Relaxed structures from a DFT study of Si3H8 adsorbed on Si-terminated CoSi2(111)

They can include metastable forms and reference structures, such as a clean host or a free molecule. Learned potentials proposed many of the starting structures, and made any amorphous part.

A slab (Co36H8Si75), relaxed in rev-vdW-DF2 with the first 54 atoms held:
119
Lattice="11.3475 0 0 -5.6737 9.8272 0 0 0 30" pbc="T T F"
Si 0 2.184 6
Si 3.783 2.184 6
Si 7.565 2.184 6
Si -1.891 5.46 6
Si 1.891 5.46 6
Si 5.674 5.46 6
Si -3.782 8.735 6
Si 0 8.735 6
Si 3.783 8.735 6
Co 1.891 1.092 6.772
Co 5.674 1.092 6.772
Co 9.456 1.092 6.772
Co 0 4.368 6.772
Co 3.783 4.368 6.772
Co 7.565 4.368 6.772
Co -1.891 7.643 6.772
Co 1.891 7.643 6.772
Co 5.674 7.643 6.772
Si 0 0 7.544
Si 3.783 0 7.544
Si 7.565 0 7.544
Si -1.891 3.276 7.544
Si 1.891 3.276 7.544
Si 5.674 3.276 7.544
Si -3.783 6.552 7.544
Si 0 6.552 7.544
Si 3.783 6.552 7.544
Si 1.891 1.092 9.088
Si 5.674 1.092 9.088
Si 9.456 1.092 9.088
Si 0 4.368 9.088
Si 3.783 4.368 9.088
Si 7.565 4.368 9.088
Si -1.891 7.643 9.088
Si 1.891 7.643 9.088
Si 5.674 7.643 9.088
Co 0 0 9.861
Co 3.783 0 9.861
Co 7.565 0 9.861
Co -1.891 3.276 9.861
Co 1.891 3.276 9.861
Co 5.674 3.276 9.861
Co -3.783 6.552 9.861
Co 0 6.552 9.861
Co 3.783 6.552 9.861
Si 0 2.184 10.633
Si 3.783 2.184 10.633
Si 7.565 2.184 10.633
Si -1.891 5.46 10.633
Si 1.891 5.46 10.633
Si 5.674 5.46 10.633
Si -3.782 8.735 10.633
Si 0 8.735 10.633
Si 3.783 8.735 10.633
Si -1.855 3.255 12.193
Si 1.929 3.255 12.194
Si 5.71 3.255 12.193
Si -3.746 6.53 12.193
Si 0.037 6.531 12.193
Si 3.819 6.529 12.193
Si -5.637 9.806 12.194
Si -1.854 9.807 12.194
Si 1.927 9.806 12.193
Co 0.034 2.166 12.937
Co 3.818 2.166 12.938
Co 7.597 2.165 12.937
Co -1.857 5.441 12.937
Co 1.925 5.44 12.939
Co 5.707 5.439 12.937
Co -3.748 8.716 12.937
Co 0.033 8.717 12.938
Co 3.814 8.715 12.937
Si 1.92 1.077 13.71
Si 5.702 1.076 13.717
Si 9.484 1.076 13.708
Si 0.028 4.352 13.714
Si 3.81 4.352 13.717
Si 7.594 4.352 13.713
Si -1.862 7.627 13.713
Si 1.919 7.627 13.714
Si 5.702 7.627 13.708
Si 0.032 2.168 15.256
Si 3.815 2.168 15.257
Si 7.594 2.167 15.255
Si -1.86 5.443 15.255
Si 1.922 5.442 15.258
Si 5.703 5.441 15.255
Si -3.75 8.718 15.256
Si 0.03 8.719 15.257
Si 3.812 8.717 15.257
Co 1.923 1.077 16.009
Co 5.703 1.076 16.022
Co 9.484 1.077 16.005
Co 0.029 4.352 16.017
Co 3.811 4.351 16.023
Co 7.593 4.351 16.016
Co -1.862 7.627 16.016
Co 1.919 7.627 16.016
Co 5.703 7.626 16.006
Si -1.869 3.262 16.693
Si 1.913 3.261 16.701
Si 5.699 3.264 16.704
Si -3.76 6.538 16.693
Si 0.023 6.539 16.7
Si 3.808 6.54 16.698
Si -5.649 9.815 16.683
Si -1.87 9.813 16.701
Si 1.917 9.815 16.698
H 3.683 8.637 19.003
H 0.044 2.078 19.192
H -3.813 8.761 19.193
H 9.063 2.278 19.858
H 6.542 6.644 19.857
Si 10.367 1.62 20.181
Si 6.623 8.103 20.18
Si 4.497 9.105 20.171
H 3.772 8.684 21.414
H -0.545 2.064 21.541
H -4.124 8.259 21.541

A slab (Co36H8Si75), relaxed in rev-vdW-DF2 with the first 54 atoms held:
119
Lattice="11.3475 0 0 -5.6737 9.8272 0 0 0 30" pbc="T T F"
Si 0 2.184 6
Si 3.783 2.184 6
Si 7.565 2.184 6
Si -1.891 5.46 6
Si 1.891 5.46 6
Si 5.674 5.46 6
Si -3.782 8.735 6
Si 0 8.735 6
Si 3.783 8.735 6
Co 1.891 1.092 6.772
Co 5.674 1.092 6.772
Co 9.456 1.092 6.772
Co 0 4.368 6.772
Co 3.783 4.368 6.772
Co 7.565 4.368 6.772
Co -1.891 7.643 6.772
Co 1.891 7.643 6.772
Co 5.674 7.643 6.772
Si 0 0 7.544
Si 3.783 0 7.544
Si 7.565 0 7.544
Si -1.891 3.276 7.544
Si 1.891 3.276 7.544
Si 5.674 3.276 7.544
Si -3.783 6.552 7.544
Si 0 6.552 7.544
Si 3.783 6.552 7.544
Si 1.891 1.092 9.088
Si 5.674 1.092 9.088
Si 9.456 1.092 9.088
Si 0 4.368 9.088
Si 3.783 4.368 9.088
Si 7.565 4.368 9.088
Si -1.891 7.643 9.088
Si 1.891 7.643 9.088
Si 5.674 7.643 9.088
Co 0 0 9.861
Co 3.783 0 9.861
Co 7.565 0 9.861
Co -1.891 3.276 9.861
Co 1.891 3.276 9.861
Co 5.674 3.276 9.861
Co -3.783 6.552 9.861
Co 0 6.552 9.861
Co 3.783 6.552 9.861
Si 0 2.184 10.633
Si 3.783 2.184 10.633
Si 7.565 2.184 10.633
Si -1.891 5.46 10.633
Si 1.891 5.46 10.633
Si 5.674 5.46 10.633
Si -3.782 8.735 10.633
Si 0 8.735 10.633
Si 3.783 8.735 10.633
Si -1.855 3.255 12.194
Si 1.928 3.255 12.194
Si 5.711 3.255 12.193
Si -3.746 6.53 12.193
Si 0.036 6.531 12.194
Si 3.82 6.531 12.193
Si -5.637 9.804 12.194
Si -1.855 9.804 12.194
Si 1.928 9.805 12.193
Co 0.032 2.163 12.937
Co 3.817 2.163 12.937
Co 7.598 2.164 12.937
Co -1.859 5.441 12.937
Co 1.925 5.442 12.936
Co 5.709 5.442 12.937
Co -3.749 8.714 12.939
Co 0.033 8.716 12.938
Co 3.817 8.716 12.939
Si 1.919 1.075 13.71
Si 5.702 1.075 13.714
Si 9.484 1.075 13.714
Si 0.028 4.351 13.708
Si 3.811 4.351 13.708
Si 7.593 4.351 13.714
Si -1.863 7.627 13.717
Si 1.919 7.628 13.714
Si 5.702 7.627 13.718
Si 0.029 2.164 15.256
Si 3.813 2.164 15.256
Si 7.595 2.166 15.255
Si -1.862 5.443 15.255
Si 1.921 5.444 15.257
Si 5.705 5.443 15.255
Si -3.752 8.715 15.258
Si 0.029 8.718 15.257
Si 3.813 8.718 15.258
Co 1.92 1.072 16.009
Co 5.703 1.075 16.016
Co 9.484 1.075 16.017
Co 0.028 4.351 16.006
Co 3.812 4.351 16.006
Co 7.593 4.351 16.016
Co -1.863 7.626 16.022
Co 1.92 7.627 16.016
Co 5.702 7.627 16.023
Si -1.868 3.263 16.694
Si 1.914 3.261 16.684
Si 5.697 3.263 16.693
Si -3.76 6.536 16.704
Si 0.024 6.535 16.698
Si 3.805 6.535 16.698
Si -5.65 9.816 16.702
Si -1.869 9.816 16.702
Si 1.914 9.814 16.7
H 1.93 5.599 19.001
H 0.111 2.206 19.198
H 3.747 2.203 19.195
H -1.221 4.127 19.86
H 5.084 4.124 19.855
Si -0.001 3.325 20.185
Si 3.863 3.323 20.181
Si 1.931 4.663 20.171
H 1.933 5.503 21.413
H -0.168 2.728 21.546
H 4.031 2.727 21.543

A slab (Co36H8Si75), relaxed in rev-vdW-DF2 with the first 54 atoms held:
119
Lattice="11.3475 0 0 -5.6737 9.8272 0 0 0 30" pbc="T T F"
Si 0 2.184 6
Si 3.783 2.184 6
Si 7.565 2.184 6
Si -1.891 5.46 6
Si 1.891 5.46 6
Si 5.674 5.46 6
Si -3.782 8.735 6
Si 0 8.735 6
Si 3.783 8.735 6
Co 1.891 1.092 6.772
Co 5.674 1.092 6.772
Co 9.456 1.092 6.772
Co 0 4.368 6.772
Co 3.783 4.368 6.772
Co 7.565 4.368 6.772
Co -1.891 7.643 6.772
Co 1.891 7.643 6.772
Co 5.674 7.643 6.772
Si 0 0 7.544
Si 3.783 0 7.544
Si 7.565 0 7.544
Si -1.891 3.276 7.544
Si 1.891 3.276 7.544
Si 5.674 3.276 7.544
Si -3.783 6.552 7.544
Si 0 6.552 7.544
Si 3.783 6.552 7.544
Si 1.891 1.092 9.088
Si 5.674 1.092 9.088
Si 9.456 1.092 9.088
Si 0 4.368 9.088
Si 3.783 4.368 9.088
Si 7.565 4.368 9.088
Si -1.891 7.643 9.088
Si 1.891 7.643 9.088
Si 5.674 7.643 9.088
Co 0 0 9.861
Co 3.783 0 9.861
Co 7.565 0 9.861
Co -1.891 3.276 9.861
Co 1.891 3.276 9.861
Co 5.674 3.276 9.861
Co -3.783 6.552 9.861
Co 0 6.552 9.861
Co 3.783 6.552 9.861
Si 0 2.184 10.633
Si 3.783 2.184 10.633
Si 7.565 2.184 10.633
Si -1.891 5.46 10.633
Si 1.891 5.46 10.633
Si 5.674 5.46 10.633
Si -3.782 8.735 10.633
Si 0 8.735 10.633
Si 3.783 8.735 10.633
Si -1.854 3.256 12.193
Si 1.928 3.255 12.193
Si 5.709 3.256 12.194
Si -3.746 6.53 12.193
Si 0.037 6.529 12.194
Si 3.818 6.529 12.194
Si -5.637 9.807 12.193
Si -1.856 9.806 12.194
Si 1.927 9.806 12.194
Co 0.034 2.166 12.937
Co 3.814 2.166 12.937
Co 7.598 2.167 12.936
Co -1.858 5.44 12.939
Co 1.924 5.438 12.939
Co 5.706 5.44 12.938
Co -3.749 8.716 12.937
Co 0.032 8.715 12.937
Co 3.816 8.715 12.937
Si 1.919 1.075 13.714
Si 5.701 1.076 13.708
Si 9.485 1.076 13.708
Si 0.028 4.352 13.718
Si 3.811 4.351 13.717
Si 7.593 4.352 13.714
Si -1.864 7.627 13.714
Si 1.919 7.626 13.71
Si 5.702 7.627 13.714
Si 0.03 2.168 15.255
Si 3.811 2.168 15.255
Si 7.595 2.168 15.257
Si -1.861 5.442 15.258
Si 1.921 5.44 15.258
Si 5.703 5.442 15.258
Si -3.753 8.717 15.255
Si 0.029 8.716 15.256
Si 3.813 8.716 15.256
Co 1.919 1.076 16.016
Co 5.701 1.076 16.006
Co 9.485 1.076 16.006
Co 0.028 4.351 16.023
Co 3.81 4.351 16.022
Co 7.593 4.352 16.016
Co -1.864 7.627 16.017
Co 1.919 7.624 16.009
Co 5.702 7.627 16.016
Si -1.869 3.26 16.698
Si 1.914 3.261 16.704
Si 5.697 3.26 16.698
Si -3.76 6.539 16.7
Si 0.023 6.54 16.702
Si 3.804 6.541 16.702
Si -5.651 9.815 16.693
Si -1.869 9.815 16.693
Si 1.914 9.813 16.684
H 7.601 2.324 19.005
H 0.102 8.759 19.196
H 3.738 8.753 19.192
H 10.75 0.842 19.86
H 4.446 0.857 19.855
Si 9.528 0.042 20.182
Si 5.664 0.052 20.183
Si 7.599 1.386 20.173
H 7.601 2.224 21.416
H -0.18 9.283 21.544
H 4.019 9.268 21.542

A slab (Co36H8Si75), relaxed in rev-vdW-DF2 with the first 54 atoms held:
119
Lattice="11.3475 0 0 -5.6737 9.8272 0 0 0 30" pbc="T T F"
Si 0 2.184 6
Si 3.783 2.184 6
Si 7.565 2.184 6
Si -1.891 5.46 6
Si 1.891 5.46 6
Si 5.674 5.46 6
Si -3.782 8.735 6
Si 0 8.735 6
Si 3.783 8.735 6
Co 1.891 1.092 6.772
Co 5.674 1.092 6.772
Co 9.456 1.092 6.772
Co 0 4.368 6.772
Co 3.783 4.368 6.772
Co 7.565 4.368 6.772
Co -1.891 7.643 6.772
Co 1.891 7.643 6.772
Co 5.674 7.643 6.772
Si 0 0 7.544
Si 3.783 0 7.544
Si 7.565 0 7.544
Si -1.891 3.276 7.544
Si 1.891 3.276 7.544
Si 5.674 3.276 7.544
Si -3.783 6.552 7.544
Si 0 6.552 7.544
Si 3.783 6.552 7.544
Si 1.891 1.092 9.088
Si 5.674 1.092 9.088
Si 9.456 1.092 9.088
Si 0 4.368 9.088
Si 3.783 4.368 9.088
Si 7.565 4.368 9.088
Si -1.891 7.643 9.088
Si 1.891 7.643 9.088
Si 5.674 7.643 9.088
Co 0 0 9.861
Co 3.783 0 9.861
Co 7.565 0 9.861
Co -1.891 3.276 9.861
Co 1.891 3.276 9.861
Co 5.674 3.276 9.861
Co -3.783 6.552 9.861
Co 0 6.552 9.861
Co 3.783 6.552 9.861
Si 0 2.184 10.633
Si 3.783 2.184 10.633
Si 7.565 2.184 10.633
Si -1.891 5.46 10.633
Si 1.891 5.46 10.633
Si 5.674 5.46 10.633
Si -3.782 8.735 10.633
Si 0 8.735 10.633
Si 3.783 8.735 10.633
Si -1.855 3.256 12.194
Si 1.929 3.255 12.193
Si 5.71 3.255 12.193
Si -3.746 6.53 12.193
Si 0.037 6.53 12.193
Si 3.819 6.529 12.193
Si -5.637 9.806 12.194
Si -1.855 9.806 12.193
Si 1.927 9.806 12.194
Co 0.035 2.166 12.937
Co 3.816 2.166 12.937
Co 7.597 2.166 12.936
Co -1.858 5.441 12.938
Co 1.925 5.439 12.938
Co 5.707 5.439 12.938
Co -3.748 8.715 12.937
Co 0.032 8.715 12.937
Co 3.816 8.714 12.937
Si 1.92 1.076 13.711
Si 5.702 1.076 13.711
Si 9.484 1.076 13.706
Si 0.028 4.352 13.715
Si 3.81 4.352 13.717
Si 7.593 4.352 13.714
Si -1.863 7.627 13.716
Si 1.919 7.627 13.712
Si 5.702 7.627 13.712
Si 0.031 2.168 15.256
Si 3.812 2.168 15.255
Si 7.594 2.168 15.256
Si -1.862 5.443 15.257
Si 1.921 5.441 15.257
Si 5.703 5.441 15.257
Si -3.751 8.717 15.256
Si 0.028 8.717 15.256
Si 3.812 8.716 15.257
Co 1.921 1.076 16.011
Co 5.701 1.076 16.011
Co 9.485 1.076 16.003
Co 0.028 4.351 16.018
Co 3.811 4.351 16.022
Co 7.593 4.351 16.017
Co -1.863 7.627 16.021
Co 1.918 7.625 16.013
Co 5.703 7.625 16.012
Si -1.869 3.26 16.698
Si 1.913 3.261 16.7
Si 5.697 3.261 16.701
Si -3.761 6.538 16.7
Si 0.023 6.538 16.701
Si 3.805 6.54 16.701
Si -5.652 9.813 16.685
Si -1.869 9.815 16.699
Si 1.915 9.813 16.685
H 3.813 8.734 19.02
H -0.001 2.256 19.195
H 7.631 2.257 19.195
H 1.308 0.378 20.017
H 6.32 0.381 20.019
Si 0.066 1.181 20.235
Si 7.563 1.183 20.235
Si 3.814 9.661 20.197
H 3.814 8.812 21.433
H 0.15 1.838 21.576
H 7.481 1.841 21.576

A slab (Co36H8Si75), relaxed in rev-vdW-DF2 with the first 54 atoms held:
119
Lattice="11.3475 0 0 -5.6737 9.8272 0 0 0 30" pbc="T T F"
Si 0 2.184 6
Si 3.783 2.184 6
Si 7.565 2.184 6
Si -1.891 5.46 6
Si 1.891 5.46 6
Si 5.674 5.46 6
Si -3.782 8.735 6
Si 0 8.735 6
Si 3.783 8.735 6
Co 1.891 1.092 6.772
Co 5.674 1.092 6.772
Co 9.456 1.092 6.772
Co 0 4.368 6.772
Co 3.783 4.368 6.772
Co 7.565 4.368 6.772
Co -1.891 7.643 6.772
Co 1.891 7.643 6.772
Co 5.674 7.643 6.772
Si 0 0 7.544
Si 3.783 0 7.544
Si 7.565 0 7.544
Si -1.891 3.276 7.544
Si 1.891 3.276 7.544
Si 5.674 3.276 7.544
Si -3.783 6.552 7.544
Si 0 6.552 7.544
Si 3.783 6.552 7.544
Si 1.891 1.092 9.088
Si 5.674 1.092 9.088
Si 9.456 1.092 9.088
Si 0 4.368 9.088
Si 3.783 4.368 9.088
Si 7.565 4.368 9.088
Si -1.891 7.643 9.088
Si 1.891 7.643 9.088
Si 5.674 7.643 9.088
Co 0 0 9.861
Co 3.783 0 9.861
Co 7.565 0 9.861
Co -1.891 3.276 9.861
Co 1.891 3.276 9.861
Co 5.674 3.276 9.861
Co -3.783 6.552 9.861
Co 0 6.552 9.861
Co 3.783 6.552 9.861
Si 0 2.184 10.633
Si 3.783 2.184 10.633
Si 7.565 2.184 10.633
Si -1.891 5.46 10.633
Si 1.891 5.46 10.633
Si 5.674 5.46 10.633
Si -3.782 8.735 10.633
Si 0 8.735 10.633
Si 3.783 8.735 10.633
Si -1.856 3.255 12.194
Si 1.928 3.255 12.194
Si 5.711 3.256 12.194
Si -3.746 6.53 12.193
Si 0.036 6.531 12.194
Si 3.821 6.531 12.194
Si -5.638 9.805 12.193
Si -1.855 9.805 12.193
Si 1.928 9.806 12.193
Co 0.032 2.163 12.937
Co 3.817 2.165 12.937
Co 7.598 2.165 12.938
Co -1.859 5.441 12.937
Co 1.925 5.442 12.937
Co 5.709 5.442 12.939
Co -3.75 8.714 12.937
Co 0.034 8.716 12.937
Co 3.816 8.716 12.939
Si 1.919 1.075 13.708
Si 5.702 1.076 13.714
Si 9.483 1.075 13.714
Si 0.028 4.352 13.708
Si 3.811 4.352 13.71
Si 7.593 4.351 13.717
Si -1.863 7.627 13.714
Si 1.919 7.628 13.714
Si 5.702 7.627 13.718
Si 0.029 2.166 15.257
Si 3.814 2.167 15.256
Si 7.595 2.167 15.258
Si -1.863 5.442 15.255
Si 1.922 5.444 15.256
Si 5.706 5.443 15.258
Si -3.753 8.716 15.255
Si 0.03 8.718 15.255
Si 3.813 8.718 15.258
Co 1.92 1.075 16.006
Co 5.702 1.076 16.016
Co 9.484 1.075 16.016
Co 0.028 4.352 16.006
Co 3.813 4.353 16.009
Co 7.593 4.352 16.022
Co -1.863 7.627 16.016
Co 1.919 7.627 16.017
Co 5.702 7.627 16.023
Si -1.866 3.264 16.698
Si 1.915 3.263 16.684
Si 5.694 3.262 16.702
Si -3.758 6.539 16.704
Si 0.022 6.538 16.693
Si 3.804 6.537 16.702
Si -5.649 9.816 16.698
Si -1.869 9.814 16.693
Si 1.913 9.814 16.7
H -0.103 2.076 19.005
H 3.743 2.214 19.193
H 1.913 5.358 19.198
H 2.758 0.096 19.866
H -0.42 5.541 19.855
Si 2.836 1.556 20.184
Si 0.706 2.549 20.174
Si 0.887 4.893 20.183
H -0.019 2.126 21.417
H 3.44 1.718 21.544
H 1.316 5.34 21.545

A slab (Co36H8Si75), relaxed in rev-vdW-DF2 with the first 54 atoms held:
119
Lattice="11.3475 0 0 -5.6737 9.8272 0 0 0 30" pbc="T T F"
Si 0 2.184 6
Si 3.783 2.184 6
Si 7.565 2.184 6
Si -1.891 5.46 6
Si 1.891 5.46 6
Si 5.674 5.46 6
Si -3.782 8.735 6
Si 0 8.735 6
Si 3.783 8.735 6
Co 1.891 1.092 6.772
Co 5.674 1.092 6.772
Co 9.456 1.092 6.772
Co 0 4.368 6.772
Co 3.783 4.368 6.772
Co 7.565 4.368 6.772
Co -1.891 7.643 6.772
Co 1.891 7.643 6.772
Co 5.674 7.643 6.772
Si 0 0 7.544
Si 3.783 0 7.544
Si 7.565 0 7.544
Si -1.891 3.276 7.544
Si 1.891 3.276 7.544
Si 5.674 3.276 7.544
Si -3.783 6.552 7.544
Si 0 6.552 7.544
Si 3.783 6.552 7.544
Si 1.891 1.092 9.088
Si 5.674 1.092 9.088
Si 9.456 1.092 9.088
Si 0 4.368 9.088
Si 3.783 4.368 9.088
Si 7.565 4.368 9.088
Si -1.891 7.643 9.088
Si 1.891 7.643 9.088
Si 5.674 7.643 9.088
Co 0 0 9.861
Co 3.783 0 9.861
Co 7.565 0 9.861
Co -1.891 3.276 9.861
Co 1.891 3.276 9.861
Co 5.674 3.276 9.861
Co -3.783 6.552 9.861
Co 0 6.552 9.861
Co 3.783 6.552 9.861
Si 0 2.184 10.633
Si 3.783 2.184 10.633
Si 7.565 2.184 10.633
Si -1.891 5.46 10.633
Si 1.891 5.46 10.633
Si 5.674 5.46 10.633
Si -3.782 8.735 10.633
Si 0 8.735 10.633
Si 3.783 8.735 10.633
Si 3.813 0.009 12.198
Si -1.865 3.263 12.185
Si 1.922 3.264 12.184
Si 5.699 3.261 12.187
Si 0.047 6.528 12.199
Si 3.805 6.533 12.186
Si 7.571 6.524 12.195
Si -5.646 9.809 12.184
Si 1.916 9.811 12.186
Co 0.025 2.169 12.923
Co 7.588 2.17 12.925
Co -1.866 5.45 12.923
Co -3.754 8.719 12.922
Co 0.028 8.722 12.932
Co 3.805 8.719 12.925
Co 3.808 2.203 12.977
Co 1.94 5.431 12.975
Co 5.667 5.43 12.966
Si 1.91 1.08 13.699
Si 5.694 1.082 13.714
Si 9.472 1.078 13.692
Si 0.017 4.355 13.701
Si 7.583 4.356 13.7
Si -1.869 7.633 13.706
Si 1.913 7.631 13.718
Si 5.694 7.632 13.702
Si 3.801 4.359 13.82
Si -0.023 2.151 15.213
Si 7.602 2.165 15.227
Si -1.87 5.451 15.237
Si -3.762 8.73 15.236
Si 0.026 8.727 15.248
Si 3.801 8.744 15.227
Si 3.799 2.208 15.304
Si 1.935 5.435 15.296
Si 5.672 5.444 15.283
Co 1.903 1.09 15.992
Co 5.689 1.085 16.017
Co 9.463 1.078 16.002
Co 0.019 4.353 15.996
Co 7.584 4.363 15.99
Co -1.871 7.637 16.012
Co 1.91 7.627 16.024
Co 5.695 7.64 15.995
Co 3.829 4.385 16.379
Si 1.782 3.197 16.689
Si 5.783 3.225 16.695
Si -1.883 3.268 16.688
Si 0.001 6.544 16.686
Si -3.76 6.551 16.677
Si 3.811 6.654 16.711
Si -5.663 9.821 16.689
Si -1.887 9.814 16.675
Si 1.902 9.816 16.699
H 2.956 3.95 17.631
Si 4.526 4.732 18.675
H 5.807 5.504 18.808
H 7.766 2.383 19.09
H 3.736 1.724 19.262
H 3.466 5.522 19.405
H 6.785 0.316 19.906
Si 4.664 2.707 19.913
Si 6.829 1.799 20.098
H 4.136 2.978 21.291
H 7.369 2.095 21.461
